Relaxed surfaces of Cu5Zn4Ni2 (C2/m)

Miller indices refer to the conventional cell with roughly a = 8.1 Å, b = 3.6 Å, c = 9.2 Å, beta = 105.3°. A slab's termination, or an adsorbate's site, needn't be the most stable one. Unless it was free, the lattice is the bulk crystal's, which may come from another functional.

A (31-2) slab (20 Cu, 8 Ni and 16 Zn atoms), relaxed in RPBE:
44
Lattice="6.9002 0 0 0.7843 9.5776 0 0 0 20.6321" pbc="T T F"
Zn 1.979 1.744 6.984
Zn 3.577 6.132 6.998
Cu 0 0.006 7.102
Cu 4.456 0.89 7.119
Zn 4.129 3.486 7.07
Cu 1.583 4.378 7.12
Zn 5.719 7.869 7.052
Ni 6.524 2.626 7.246
Cu 6.081 5.251 7.157
Cu 3.211 8.72 7.15
Ni 1.227 6.995 7.287
Cu 1.441 0.379 9.23
Zn 5.894 1.252 9.226
Ni 3.473 2.112 9.197
Cu 4.673 9.097 9.236
Zn 1.083 2.973 9.299
Cu 5.483 3.89 9.252
Cu 3.08 4.747 9.255
Zn 0.613 5.62 9.263
Ni 5.127 6.538 9.254
Zn 2.695 7.346 9.324
Cu 7.125 8.254 9.273
Zn 2.867 0.804 11.309
Zn 4.479 5.176 11.333
Ni 0.435 1.612 11.379
Zn 4.949 2.53 11.369
Cu 2.482 3.403 11.377
Cu 6.979 4.259 11.38
Ni 2.089 6.038 11.435
Zn 6.568 6.897 11.406
Cu 4.122 7.771 11.402
Cu 1.673 8.63 11.396
Cu 6.122 9.473 11.36
Ni 4.335 1.155 13.345
Ni 5.938 5.523 13.387
Cu 6.381 2.899 13.475
Cu 3.979 3.771 13.512
Cu 1.106 7.26 13.513
Cu 5.562 8.144 13.53
Cu 3.136 9.008 13.482
Zn 6.743 0.281 13.58
Zn 1.985 2.018 13.634
Zn 1.433 4.664 13.563
Zn 3.583 6.406 13.648

A (31-2) slab with H added as an adsorbate (20 Cu, 1 H, 8 Ni and 16 Zn atoms), relaxed in RPBE with the first 22 atoms held:
45
Lattice="6.9002 0 0 0.7843 9.5776 0 0 0 20.6321" pbc="T T F"
Zn 1.979 1.744 5.734
Zn 3.577 6.132 5.748
Zn 4.129 3.486 5.82
Zn 5.719 7.869 5.802
Cu 0 0.006 5.852
Cu 4.456 0.89 5.869
Cu 1.583 4.378 5.87
Cu 6.081 5.251 5.907
Cu 3.211 8.72 5.9
Ni 6.524 2.626 5.996
Ni 1.227 6.995 6.037
Ni 3.473 2.112 7.947
Cu 1.441 0.379 7.98
Zn 5.894 1.252 7.976
Zn 1.083 2.973 8.049
Cu 5.483 3.89 8.002
Cu 3.08 4.747 8.005
Zn 0.613 5.62 8.013
Ni 5.127 6.538 8.004
Cu 7.125 8.254 8.023
Cu 4.673 9.097 7.986
Zn 2.695 7.346 8.074
Zn 2.858 0.802 10.046
Zn 4.949 2.528 10.113
Cu 2.504 3.409 10.143
Cu 6.986 4.26 10.117
Zn 4.483 5.178 10.083
Cu 4.127 7.769 10.148
Cu 1.673 8.63 10.139
Cu 6.126 9.467 10.096
Ni 0.424 1.631 10.157
Ni 2.094 6.043 10.188
Zn 6.567 6.876 10.173
Ni 4.321 1.118 12.069
Cu 6.392 2.905 12.24
Ni 5.941 5.515 12.213
Cu 3.125 9.01 12.225
Zn 6.744 0.29 12.321
Cu 3.971 3.768 12.296
Zn 1.471 4.683 12.296
Cu 1.098 7.272 12.265
Cu 5.564 8.14 12.272
Zn 1.992 2.025 12.373
Zn 3.581 6.443 12.403
H 5.504 4.178 13.101

A (31-2) slab with H added as an adsorbate (20 Cu, 1 H, 8 Ni and 16 Zn atoms), relaxed in RPBE with the first 22 atoms held:
45
Lattice="6.9002 0 0 0.7843 9.5776 0 0 0 20.6321" pbc="T T F"
Zn 1.979 1.744 5.734
Zn 3.577 6.132 5.748
Zn 4.129 3.486 5.82
Zn 5.719 7.869 5.802
Cu 0 0.006 5.852
Cu 4.456 0.89 5.869
Cu 1.583 4.378 5.87
Cu 6.081 5.251 5.907
Cu 3.211 8.72 5.9
Ni 6.524 2.626 5.996
Ni 1.227 6.995 6.037
Ni 3.473 2.112 7.947
Cu 1.441 0.379 7.98
Zn 5.894 1.252 7.976
Zn 1.083 2.973 8.049
Cu 5.483 3.89 8.002
Cu 3.08 4.747 8.005
Zn 0.613 5.62 8.013
Ni 5.127 6.538 8.004
Cu 7.125 8.254 8.023
Cu 4.673 9.097 7.986
Zn 2.695 7.346 8.074
Zn 2.861 0.804 10.048
Ni 0.436 1.612 10.114
Zn 4.948 2.53 10.105
Cu 2.483 3.404 10.119
Cu 6.972 4.279 10.142
Zn 4.493 5.186 10.099
Zn 6.575 6.895 10.14
Cu 6.12 9.465 10.117
Ni 2.089 6.044 10.19
Cu 4.135 7.778 10.157
Cu 1.662 8.62 10.159
Ni 4.324 1.156 12.077
Cu 6.375 2.926 12.209
Cu 3.989 3.79 12.246
Ni 5.959 5.593 12.199
Cu 3.121 9.015 12.226
Zn 6.751 0.329 12.316
Zn 1.442 4.661 12.308
Cu 1.091 7.271 12.311
Cu 5.557 8.183 12.336
Zn 1.986 2.039 12.374
Zn 3.556 6.414 12.384
H 6.441 6.877 13.141

A (31-2) slab with H added as an adsorbate (20 Cu, 1 H, 8 Ni and 16 Zn atoms), relaxed in RPBE with the first 22 atoms held:
45
Lattice="6.9002 0 0 0.7843 9.5776 0 0 0 20.6321" pbc="T T F"
Zn 1.979 1.744 5.734
Zn 3.577 6.132 5.748
Zn 4.129 3.486 5.82
Zn 5.719 7.869 5.802
Cu 0 0.006 5.852
Cu 4.456 0.89 5.869
Cu 1.583 4.378 5.87
Cu 6.081 5.251 5.907
Cu 3.211 8.72 5.9
Ni 6.524 2.626 5.996
Ni 1.227 6.995 6.037
Ni 3.473 2.112 7.947
Cu 1.441 0.379 7.98
Zn 5.894 1.252 7.976
Zn 1.083 2.973 8.049
Cu 5.483 3.89 8.002
Cu 3.08 4.747 8.005
Zn 0.613 5.62 8.013
Ni 5.127 6.538 8.004
Cu 7.125 8.254 8.023
Cu 4.673 9.097 7.986
Zn 2.695 7.346 8.074
Zn 2.872 0.801 10.041
Ni 0.457 1.608 10.149
Zn 4.951 2.518 10.136
Cu 2.489 3.397 10.133
Cu 6.976 4.265 10.127
Zn 4.485 5.178 10.072
Cu 6.115 9.48 10.108
Ni 2.092 6.03 10.174
Zn 6.579 6.906 10.15
Cu 4.127 7.772 10.154
Cu 1.69 8.635 10.162
Ni 4.292 1.138 12.143
Ni 5.943 5.535 12.124
Cu 6.377 2.903 12.227
Cu 3.986 3.806 12.247
Zn 6.724 0.281 12.311
Zn 1.43 4.68 12.319
Cu 1.117 7.267 12.265
Cu 5.571 8.123 12.276
Cu 3.131 8.999 12.268
Zn 1.955 2.071 12.373
Zn 3.582 6.402 12.406
H 3.168 0.636 13.213

A (31-2) slab with CH3 added as an adsorbate (1 C, 20 Cu, 3 H, 8 Ni and 16 Zn atoms), relaxed in RPBE with the first 22 atoms held:
48
Lattice="6.9002 0 0 0.7843 9.5776 0 0 0 20.6321" pbc="T T F"
Zn 1.979 1.744 5.734
Zn 3.577 6.132 5.748
Zn 4.129 3.486 5.82
Zn 5.719 7.869 5.802
Cu 0 0.006 5.852
Cu 4.456 0.89 5.869
Cu 1.583 4.378 5.87
Cu 6.081 5.251 5.907
Cu 3.211 8.72 5.9
Ni 6.524 2.626 5.996
Ni 1.227 6.995 6.037
Ni 3.473 2.112 7.947
Cu 1.441 0.379 7.98
Zn 5.894 1.252 7.976
Zn 1.083 2.973 8.049
Cu 5.483 3.89 8.002
Cu 3.08 4.747 8.005
Zn 0.613 5.62 8.013
Ni 5.127 6.538 8.004
Cu 7.125 8.254 8.023
Cu 4.673 9.097 7.986
Zn 2.695 7.346 8.074
Zn 2.861 0.806 10.046
Ni 0.438 1.616 10.103
Zn 4.95 2.527 10.103
Cu 2.485 3.401 10.108
Cu 6.959 4.283 10.146
Zn 4.506 5.183 10.11
Cu 6.119 9.457 10.122
Ni 2.085 6.045 10.174
Zn 6.572 6.883 10.173
Cu 4.143 7.783 10.153
Cu 1.659 8.617 10.161
Ni 4.327 1.158 12.077
Cu 6.379 2.926 12.209
Cu 3.992 3.78 12.245
Cu 3.124 9.019 12.222
Zn 6.758 0.346 12.288
Zn 1.46 4.638 12.255
Ni 5.97 5.623 12.287
Zn 3.529 6.406 12.317
Cu 1.084 7.272 12.314
Cu 5.567 8.171 12.339
Zn 1.992 2.034 12.377
C 6.419 6.837 13.998
H 6.061 5.848 14.362
H 7.422 6.98 14.44
H 5.765 7.592 14.471

A (31-2) slab with CH3 added as an adsorbate (1 C, 20 Cu, 3 H, 8 Ni and 16 Zn atoms), relaxed in RPBE with the first 22 atoms held:
48
Lattice="6.9002 0 0 0.7843 9.5776 0 0 0 20.6321" pbc="T T F"
Zn 1.979 1.744 5.734
Zn 3.577 6.132 5.748
Zn 4.129 3.486 5.82
Zn 5.719 7.869 5.802
Cu 0 0.006 5.852
Cu 4.456 0.89 5.869
Cu 1.583 4.378 5.87
Cu 6.081 5.251 5.907
Cu 3.211 8.72 5.9
Ni 6.524 2.626 5.996
Ni 1.227 6.995 6.037
Ni 3.473 2.112 7.947
Cu 1.441 0.379 7.98
Zn 5.894 1.252 7.976
Zn 1.083 2.973 8.049
Cu 5.483 3.89 8.002
Cu 3.08 4.747 8.005
Zn 0.613 5.62 8.013
Ni 5.127 6.538 8.004
Cu 7.125 8.254 8.023
Cu 4.673 9.097 7.986
Zn 2.695 7.346 8.074
Zn 2.858 0.8 10.038
Zn 4.953 2.524 10.119
Cu 2.519 3.41 10.138
Cu 6.984 4.258 10.131
Zn 4.494 5.173 10.1
Cu 4.131 7.776 10.133
Cu 1.67 8.628 10.137
Cu 6.128 9.458 10.09
Ni 0.422 1.636 10.172
Ni 2.098 6.051 10.161
Zn 6.56 6.853 10.2
Ni 4.323 1.095 12.06
Zn 1.516 4.688 12.236
Cu 3.124 9.013 12.223
Zn 6.746 0.277 12.312
Zn 1.999 2.018 12.349
Cu 6.39 2.899 12.26
Cu 3.995 3.749 12.301
Ni 5.943 5.48 12.285
Zn 3.569 6.467 12.348
Cu 1.102 7.268 12.268
Cu 5.562 8.134 12.271
C 5.556 4.176 13.947
H 5.934 5.164 14.305
H 6.229 3.421 14.395
H 4.575 4.029 14.432

A (31-2) slab with CH3 added as an adsorbate (1 C, 20 Cu, 3 H, 8 Ni and 16 Zn atoms), relaxed in RPBE with the first 22 atoms held:
48
Lattice="6.9002 0 0 0.7843 9.5776 0 0 0 20.6321" pbc="T T F"
Zn 1.979 1.744 5.734
Zn 3.577 6.132 5.748
Zn 4.129 3.486 5.82
Zn 5.719 7.869 5.802
Cu 0 0.006 5.852
Cu 4.456 0.89 5.869
Cu 1.583 4.378 5.87
Cu 6.081 5.251 5.907
Cu 3.211 8.72 5.9
Ni 6.524 2.626 5.996
Ni 1.227 6.995 6.037
Ni 3.473 2.112 7.947
Cu 1.441 0.379 7.98
Zn 5.894 1.252 7.976
Zn 1.083 2.973 8.049
Cu 5.483 3.89 8.002
Cu 3.08 4.747 8.005
Zn 0.613 5.62 8.013
Ni 5.127 6.538 8.004
Cu 7.125 8.254 8.023
Cu 4.673 9.097 7.986
Zn 2.695 7.346 8.074
Zn 2.872 0.814 10.045
Ni 0.443 1.615 10.117
Zn 4.957 2.526 10.106
Cu 2.478 3.406 10.108
Zn 4.51 5.178 10.103
Cu 4.14 7.783 10.147
Cu 1.674 8.636 10.127
Cu 6.128 9.453 10.124
Cu 6.957 4.295 10.163
Ni 2.11 6.04 10.181
Zn 6.57 6.873 10.19
Ni 4.332 1.154 12.086
Cu 6.38 2.916 12.212
Cu 3.969 3.744 12.23
Cu 1.154 7.301 12.238
Cu 3.132 9.04 12.217
Zn 6.748 0.311 12.32
Zn 1.438 4.674 12.28
Zn 3.553 6.417 12.324
Cu 5.572 8.162 12.323
Zn 1.975 2.033 12.374
Ni 5.924 5.611 12.362
C 5.624 6.358 14.228
H 5.851 7.394 14.535
H 6.408 5.713 14.662
H 4.663 6.083 14.688
